Relaxed structures from a DFT study of cyclo[CH2CH2CH2CH2CH] adsorbed on Ir(111)

They can include metastable forms and reference structures, such as a clean host or a free molecule. Learned potentials proposed many of the starting structures, and made any amorphous part.

A slab (C5H9Ir96), relaxed in rev-vdW-DF2 with the first 64 atoms held:
110
Lattice="10.9144 0 0 -5.4572 9.4522 0 0 0 30" pbc="T T F"
Ir 1.364 0.788 6
Ir 4.093 0.788 6
Ir 6.822 0.788 6
Ir 9.55 0.788 6
Ir 0 3.151 6
Ir 2.729 3.151 6
Ir 5.457 3.151 6
Ir 8.186 3.151 6
Ir -1.364 5.514 6
Ir 1.364 5.514 6
Ir 4.093 5.514 6
Ir 6.822 5.514 6
Ir -2.729 7.877 6
Ir 0 7.877 6
Ir 2.729 7.877 6
Ir 5.457 7.877 6
Ir 0 0 8.228
Ir 2.729 0 8.228
Ir 5.457 0 8.228
Ir 8.186 0 8.228
Ir -1.364 2.363 8.228
Ir 1.364 2.363 8.228
Ir 4.093 2.363 8.228
Ir 6.822 2.363 8.228
Ir -2.729 4.726 8.228
Ir 0 4.726 8.228
Ir 2.729 4.726 8.228
Ir 5.457 4.726 8.228
Ir -4.093 7.089 8.228
Ir -1.364 7.089 8.228
Ir 1.364 7.089 8.228
Ir 4.093 7.089 8.228
Ir 0 1.575 10.456
Ir 2.729 1.575 10.456
Ir 5.457 1.575 10.456
Ir 8.186 1.575 10.456
Ir -1.364 3.938 10.456
Ir 1.364 3.938 10.456
Ir 4.093 3.938 10.456
Ir 6.822 3.938 10.456
Ir -2.729 6.301 10.456
Ir 0 6.301 10.456
Ir 2.729 6.301 10.456
Ir 5.457 6.301 10.456
Ir -4.093 8.665 10.456
Ir -1.364 8.665 10.456
Ir 1.364 8.665 10.456
Ir 4.093 8.665 10.456
Ir 1.364 0.788 12.684
Ir 4.093 0.788 12.684
Ir 6.822 0.788 12.684
Ir 9.55 0.788 12.684
Ir 0 3.151 12.684
Ir 2.729 3.151 12.684
Ir 5.457 3.151 12.684
Ir 8.186 3.151 12.684
Ir -1.364 5.514 12.684
Ir 1.364 5.514 12.684
Ir 4.093 5.514 12.684
Ir 6.822 5.514 12.684
Ir -2.729 7.877 12.684
Ir 0 7.877 12.684
Ir 2.729 7.877 12.684
Ir 5.457 7.877 12.684
Ir 0.01 0.004 14.904
Ir 2.732 0.005 14.904
Ir -1.354 2.363 14.9
Ir 1.37 2.377 14.919
Ir 4.093 2.364 14.896
Ir 6.826 2.361 14.898
Ir -2.717 4.724 14.906
Ir 0.016 4.717 14.919
Ir 2.72 4.715 14.918
Ir 5.458 4.724 14.9
Ir -4.086 7.088 14.896
Ir -1.357 7.083 14.905
Ir 1.37 7.081 14.896
Ir 4.097 7.081 14.898
Ir 0.004 9.449 14.9
Ir 2.735 9.449 14.896
Ir 0 1.558 17.083
Ir 2.749 1.561 17.081
Ir 5.47 1.568 17.082
Ir 8.188 1.561 17.077
Ir -1.366 3.928 17.085
Ir 4.127 3.929 17.073
Ir 6.834 3.931 17.082
Ir -2.721 6.299 17.083
Ir 0.012 6.305 17.08
Ir 2.746 6.314 17.072
Ir 5.472 6.296 17.08
Ir -4.079 8.653 17.081
Ir -1.35 8.658 17.084
Ir 1.377 8.66 17.081
Ir 4.106 8.657 17.085
Ir 1.392 3.94 17.236
H -0.169 1.699 19.326
H -1.32 3.692 19.328
C 1.614 4.059 19.379
H 2.558 4.605 19.525
H 2.228 1.922 19.561
H 0.07 5.658 19.572
C 1.625 2.695 20.076
C 0.439 4.747 20.081
C 0.145 2.317 20.213
C -0.628 3.653 20.215
H -0.064 1.682 21.086
H 2.078 2.827 21.078
H -1.282 3.787 21.089
H 0.782 5.067 21.084

A slab (C5H9Ir96), relaxed in rev-vdW-DF2 with the first 64 atoms held:
110
Lattice="10.9144 0 0 -5.4572 9.4522 0 0 0 30" pbc="T T F"
Ir 1.364 0.788 6
Ir 4.093 0.788 6
Ir 6.822 0.788 6
Ir 9.55 0.788 6
Ir 0 3.151 6
Ir 2.729 3.151 6
Ir 5.457 3.151 6
Ir 8.186 3.151 6
Ir -1.364 5.514 6
Ir 1.364 5.514 6
Ir 4.093 5.514 6
Ir 6.822 5.514 6
Ir -2.729 7.877 6
Ir 0 7.877 6
Ir 2.729 7.877 6
Ir 5.457 7.877 6
Ir 0 0 8.228
Ir 2.729 0 8.228
Ir 5.457 0 8.228
Ir 8.186 0 8.228
Ir -1.364 2.363 8.228
Ir 1.364 2.363 8.228
Ir 4.093 2.363 8.228
Ir 6.822 2.363 8.228
Ir -2.729 4.726 8.228
Ir 0 4.726 8.228
Ir 2.729 4.726 8.228
Ir 5.457 4.726 8.228
Ir -4.093 7.089 8.228
Ir -1.364 7.089 8.228
Ir 1.364 7.089 8.228
Ir 4.093 7.089 8.228
Ir 0 1.575 10.456
Ir 2.729 1.575 10.456
Ir 5.457 1.575 10.456
Ir 8.186 1.575 10.456
Ir -1.364 3.938 10.456
Ir 1.364 3.938 10.456
Ir 4.093 3.938 10.456
Ir 6.822 3.938 10.456
Ir -2.729 6.301 10.456
Ir 0 6.301 10.456
Ir 2.729 6.301 10.456
Ir 5.457 6.301 10.456
Ir -4.093 8.665 10.456
Ir -1.364 8.665 10.456
Ir 1.364 8.665 10.456
Ir 4.093 8.665 10.456
Ir 1.364 0.788 12.684
Ir 4.093 0.788 12.684
Ir 6.822 0.788 12.684
Ir 9.55 0.788 12.684
Ir 0 3.151 12.684
Ir 2.729 3.151 12.684
Ir 5.457 3.151 12.684
Ir 8.186 3.151 12.684
Ir -1.364 5.514 12.684
Ir 1.364 5.514 12.684
Ir 4.093 5.514 12.684
Ir 6.822 5.514 12.684
Ir -2.729 7.877 12.684
Ir 0 7.877 12.684
Ir 2.729 7.877 12.684
Ir 5.457 7.877 12.684
Ir -1.36 2.358 14.894
Ir 1.369 2.355 14.9
Ir 4.097 2.356 14.895
Ir 6.825 2.354 14.9
Ir -2.721 4.731 14.904
Ir 0.003 4.727 14.899
Ir 2.733 4.723 14.898
Ir 5.464 4.723 14.899
Ir -4.084 7.09 14.899
Ir -1.357 7.104 14.92
Ir 1.364 7.09 14.902
Ir 4.097 7.087 14.9
Ir -5.45 9.45 14.902
Ir -2.715 9.444 14.912
Ir -0.009 9.442 14.914
Ir 2.723 9.444 14.915
Ir 0.012 1.569 17.082
Ir 2.741 1.577 17.076
Ir 5.465 1.597 17.072
Ir 8.203 1.574 17.079
Ir -1.352 3.923 17.078
Ir 1.382 3.924 17.081
Ir 4.106 3.933 17.08
Ir 6.836 3.929 17.087
Ir -2.724 6.287 17.081
Ir 0.025 6.264 17.078
Ir 2.749 6.287 17.08
Ir 5.468 6.292 17.082
Ir -4.085 8.656 17.078
Ir 1.386 8.662 17.096
Ir 4.12 8.656 17.085
Ir -1.343 8.653 17.225
H 1.052 8.604 19.053
H -2.441 6.771 19.415
C -1.176 8.618 19.367
H -0.084 6.033 19.512
H 3.686 0.052 19.635
C 0.266 8.756 19.882
C -1.726 7.345 20.044
H 5.958 0.313 20.254
C -0.488 6.539 20.422
H 1.545 7.275 20.904
C 0.499 7.613 20.881
H -2.293 7.629 20.952
H -0.677 5.748 21.162
H 0.237 7.956 21.898

A slab (C5H9Ir96), relaxed in rev-vdW-DF2 with the first 64 atoms held:
110
Lattice="10.9144 0 0 -5.4572 9.4522 0 0 0 30" pbc="T T F"
Ir 1.364 0.788 6
Ir 4.093 0.788 6
Ir 6.822 0.788 6
Ir 9.55 0.788 6
Ir 0 3.151 6
Ir 2.729 3.151 6
Ir 5.457 3.151 6
Ir 8.186 3.151 6
Ir -1.364 5.514 6
Ir 1.364 5.514 6
Ir 4.093 5.514 6
Ir 6.822 5.514 6
Ir -2.729 7.877 6
Ir 0 7.877 6
Ir 2.729 7.877 6
Ir 5.457 7.877 6
Ir 0 0 8.228
Ir 2.729 0 8.228
Ir 5.457 0 8.228
Ir 8.186 0 8.228
Ir -1.364 2.363 8.228
Ir 1.364 2.363 8.228
Ir 4.093 2.363 8.228
Ir 6.822 2.363 8.228
Ir -2.729 4.726 8.228
Ir 0 4.726 8.228
Ir 2.729 4.726 8.228
Ir 5.457 4.726 8.228
Ir -4.093 7.089 8.228
Ir -1.364 7.089 8.228
Ir 1.364 7.089 8.228
Ir 4.093 7.089 8.228
Ir 0 1.575 10.456
Ir 2.729 1.575 10.456
Ir 5.457 1.575 10.456
Ir 8.186 1.575 10.456
Ir -1.364 3.938 10.456
Ir 1.364 3.938 10.456
Ir 4.093 3.938 10.456
Ir 6.822 3.938 10.456
Ir -2.729 6.301 10.456
Ir 0 6.301 10.456
Ir 2.729 6.301 10.456
Ir 5.457 6.301 10.456
Ir -4.093 8.665 10.456
Ir -1.364 8.665 10.456
Ir 1.364 8.665 10.456
Ir 4.093 8.665 10.456
Ir 1.364 0.788 12.684
Ir 4.093 0.788 12.684
Ir 6.822 0.788 12.684
Ir 9.55 0.788 12.684
Ir 0 3.151 12.684
Ir 2.729 3.151 12.684
Ir 5.457 3.151 12.684
Ir 8.186 3.151 12.684
Ir -1.364 5.514 12.684
Ir 1.364 5.514 12.684
Ir 4.093 5.514 12.684
Ir 6.822 5.514 12.684
Ir -2.729 7.877 12.684
Ir 0 7.877 12.684
Ir 2.729 7.877 12.684
Ir 5.457 7.877 12.684
Ir -0.001 0.001 14.899
Ir 2.731 -0.001 14.9
Ir 8.191 0.012 14.913
Ir 1.363 2.36 14.902
Ir 4.103 2.361 14.909
Ir 6.839 2.353 14.919
Ir 9.542 2.352 14.913
Ir -2.723 4.719 14.898
Ir 0.002 4.717 14.898
Ir 2.732 4.724 14.899
Ir 5.465 4.719 14.909
Ir -4.091 7.087 14.9
Ir -1.359 7.086 14.897
Ir 1.373 7.092 14.899
Ir 4.094 7.092 14.902
Ir 0.009 9.451 14.898
Ir 0.017 1.566 17.081
Ir 2.732 1.568 17.084
Ir 5.445 1.567 17.084
Ir -1.343 3.943 17.071
Ir 1.374 3.933 17.081
Ir 4.095 3.937 17.086
Ir 6.822 3.953 17.085
Ir -2.716 6.303 17.078
Ir 0.011 6.295 17.084
Ir 2.738 6.295 17.081
Ir 5.465 6.302 17.084
Ir 1.371 8.644 17.071
Ir -4.084 8.659 17.084
Ir -1.359 8.653 17.078
Ir 4.11 8.655 17.081
Ir 8.183 1.577 17.225
C 8.03 1.669 19.337
H 5.88 1.369 19.435
H 7.192 3.673 19.41
H 8.943 1.153 19.689
H -1.998 3.634 19.845
H 1.339 9.352 19.843
C 7.973 3.071 19.945
C 6.802 0.997 19.952
C 6.791 1.481 21.418
C 7.526 2.851 21.407
H 5.768 1.555 21.811
H 6.885 3.672 21.757
H 7.329 0.757 22.049
H 8.406 2.826 22.068

A slab (C5H9Ir96), relaxed in rev-vdW-DF2 with the first 64 atoms held:
110
Lattice="10.9144 0 0 -5.4572 9.4522 0 0 0 30" pbc="T T F"
Ir 1.364 0.788 6
Ir 4.093 0.788 6
Ir 6.822 0.788 6
Ir 9.55 0.788 6
Ir 0 3.151 6
Ir 2.729 3.151 6
Ir 5.457 3.151 6
Ir 8.186 3.151 6
Ir -1.364 5.514 6
Ir 1.364 5.514 6
Ir 4.093 5.514 6
Ir 6.822 5.514 6
Ir -2.729 7.877 6
Ir 0 7.877 6
Ir 2.729 7.877 6
Ir 5.457 7.877 6
Ir 0 0 8.228
Ir 2.729 0 8.228
Ir 5.457 0 8.228
Ir 8.186 0 8.228
Ir -1.364 2.363 8.228
Ir 1.364 2.363 8.228
Ir 4.093 2.363 8.228
Ir 6.822 2.363 8.228
Ir -2.729 4.726 8.228
Ir 0 4.726 8.228
Ir 2.729 4.726 8.228
Ir 5.457 4.726 8.228
Ir -4.093 7.089 8.228
Ir -1.364 7.089 8.228
Ir 1.364 7.089 8.228
Ir 4.093 7.089 8.228
Ir 0 1.575 10.456
Ir 2.729 1.575 10.456
Ir 5.457 1.575 10.456
Ir 8.186 1.575 10.456
Ir -1.364 3.938 10.456
Ir 1.364 3.938 10.456
Ir 4.093 3.938 10.456
Ir 6.822 3.938 10.456
Ir -2.729 6.301 10.456
Ir 0 6.301 10.456
Ir 2.729 6.301 10.456
Ir 5.457 6.301 10.456
Ir -4.093 8.665 10.456
Ir -1.364 8.665 10.456
Ir 1.364 8.665 10.456
Ir 4.093 8.665 10.456
Ir 1.364 0.788 12.684
Ir 4.093 0.788 12.684
Ir 6.822 0.788 12.684
Ir 9.55 0.788 12.684
Ir 0 3.151 12.684
Ir 2.729 3.151 12.684
Ir 5.457 3.151 12.684
Ir 8.186 3.151 12.684
Ir -1.364 5.514 12.684
Ir 1.364 5.514 12.684
Ir 4.093 5.514 12.684
Ir 6.822 5.514 12.684
Ir -2.729 7.877 12.684
Ir 0 7.877 12.684
Ir 2.729 7.877 12.684
Ir 5.457 7.877 12.684
Ir 0.007 0.001 14.895
Ir 2.73 0.002 14.899
Ir -1.355 2.363 14.902
Ir 1.369 2.375 14.915
Ir 4.091 2.363 14.897
Ir 6.825 2.363 14.899
Ir -2.715 4.72 14.917
Ir 0.019 4.718 14.921
Ir 2.721 4.715 14.912
Ir 5.456 4.723 14.903
Ir -4.091 7.086 14.897
Ir -1.361 7.083 14.902
Ir 1.368 7.081 14.897
Ir 4.092 7.08 14.902
Ir 2.734 9.45 14.896
Ir 0.002 9.451 14.899
Ir 0.008 1.546 17.07
Ir 2.747 1.561 17.079
Ir 5.468 1.569 17.083
Ir 8.191 1.562 17.078
Ir -1.367 3.933 17.097
Ir 4.112 3.924 17.079
Ir 6.82 3.931 17.086
Ir -2.728 6.305 17.083
Ir 0.001 6.329 17.079
Ir 2.744 6.302 17.078
Ir 5.467 6.296 17.081
Ir -4.083 8.658 17.08
Ir -1.357 8.665 17.082
Ir 1.379 8.667 17.078
Ir 4.105 8.659 17.085
Ir 1.367 3.935 17.218
H -1.017 3.926 19.053
C 1.213 3.955 19.362
H 2.455 5.817 19.404
H 0.086 6.525 19.488
H 1.821 3.08 19.631
C -0.227 3.798 19.881
C 1.744 5.238 20.034
H -0.444 2.789 20.263
C 0.495 6.031 20.404
C -0.478 4.947 20.869
H 2.31 4.966 20.946
H -1.529 5.271 20.885
H 0.671 6.832 21.137
H -0.214 4.619 21.89
